Relaxed crystal structures

LaIrAl (Pnma), relaxed in r2SCAN:
{"group": "Pnma", "cell": {"a": 7.167, "b": 4.294, "c": 8.191}, "sites": [["La", "4c", 0.0367, 0.25, 0.681], ["Ir", "4c", 0.276, 0.25, 0.3847], ["Al", "4c", 0.131, 0.25, 0.059]]}

SrIr2Al2 (P4/nmm), relaxed in r2SCAN:
{"group": "P4/nmm", "origin": 2, "cell": {"a": 4.306, "c": 10.223}, "sites": [["Sr", "2c", 0.25, 0.25, 0.759], ["Ir", "2a", 0.75, 0.25, 0], ["Al", "2c", 0.25, 0.25, 0.119], ["Al", "2b", 0.75, 0.25, 0.5], ["Ir", "2c", 0.25, 0.25, 0.3725]]}

SrIr2Al2 (I4/mmm), no spin, relaxed in r2SCAN:
{"group": "I4/mmm", "cell": {"a": 4.186, "c": 10.861}, "sites": [["Sr", "2a", 0, 0, 0], ["Al", "4d", 0, 0.5, 0.25], ["Ir", "4e", 0, 0, 0.3817]]}

LaIrAl (P4/nmm), relaxed in r2SCAN:
{"group": "P4/nmm", "origin": 2, "cell": {"a": 4.146, "c": 7.608}, "sites": [["La", "2c", 0.25, 0.25, 0.6689], ["Ir", "2c", 0.25, 0.25, 0.2014], ["Al", "2a", 0.75, 0.25, 0]]}

SrIr2Al4 (I4/mcm), relaxed in r2SCAN:
{"group": "I4/mcm", "cell": {"a": 8.019, "c": 7.627}, "sites": [["Sr", "4a", 0, 0, 0.25], ["Ir", "8h", 0.1438, 0.6438, 0], ["Al", "16l", 0.1462, 0.6462, 0.3386]]}

BaIr2Al4 (I4/mcm), no spin, relaxed in r2SCAN:
{"group": "I4/mcm", "cell": {"a": 8.2, "c": 7.597}, "sites": [["Ba", "4a", 0, 0, 0.25], ["Ir", "8h", 0.1414, 0.6414, 0], ["Al", "16l", 0.1447, 0.6447, 0.3378]]}

BaIr2Al2 (P4/nmm), relaxed in r2SCAN:
{"group": "P4/nmm", "origin": 2, "cell": {"a": 4.148, "c": 11.999}, "sites": [["Ba", "2c", 0.25, 0.25, 0.6298], ["Ir", "2c", 0.25, 0.25, 0.2505], ["Ir", "2c", 0.25, 0.25, -0.0043], ["Al", "4f", 0.75, 0.25, 0.1302]]}

BaIrAl (P4/nmm), no spin, relaxed in r2SCAN:
{"group": "P4/nmm", "origin": 2, "cell": {"a": 4.187, "c": 8.93}, "sites": [["Ba", "2c", 0.25, 0.25, 0.6824], ["Ir", "2c", 0.25, 0.25, 0.1547], ["Al", "2a", 0.75, 0.25, 0]]}

La2Ir3Al3 (P4/nmm), relaxed in r2SCAN:
{"group": "P4/nmm", "origin": 2, "cell": {"a": 4.294, "c": 17.22}, "sites": [["Ir", "2a", 0.75, 0.25, 0], ["Al", "2c", 0.25, 0.25, 0.0714], ["La", "2c", 0.25, 0.25, 0.8588], ["Ir", "2c", 0.25, 0.25, 0.2204], ["Al", "4f", 0.75, 0.25, 0.2971], ["Ir", "2c", 0.25, 0.25, 0.6174], ["La", "2c", 0.25, 0.25, 0.4371]]}

BaIr4Al4 (P4/nmm), relaxed in r2SCAN:
{"group": "P4/nmm", "origin": 2, "cell": {"a": 4.172, "c": 18.122}, "sites": [["Ba", "2c", 0.25, 0.25, 0.5863], ["Ir", "2c", 0.25, 0.25, 0.3328], ["Ir", "2c", 0.25, 0.25, 0.1673], ["Ir", "2c", 0.25, 0.25, 0.8307], ["Ir", "2c", 0.25, 0.25, 0.0006], ["Al", "4f", 0.75, 0.25, 0.0852], ["Al", "4f", 0.75, 0.25, 0.2557]]}

BaIr3Al3 (P4/nmm), no spin, relaxed in r2SCAN:
{"group": "P4/nmm", "origin": 2, "cell": {"a": 4.157, "c": 15.131}, "sites": [["Ba", "2c", 0.25, 0.25, 0.6041], ["Ir", "2c", 0.25, 0.25, 0.2992], ["Ir", "2c", 0.25, 0.25, 0.1004], ["Ir", "2c", 0.25, 0.25, 0.8974], ["Al", "2a", 0.75, 0.25, 0], ["Al", "4f", 0.75, 0.25, 0.2058]]}
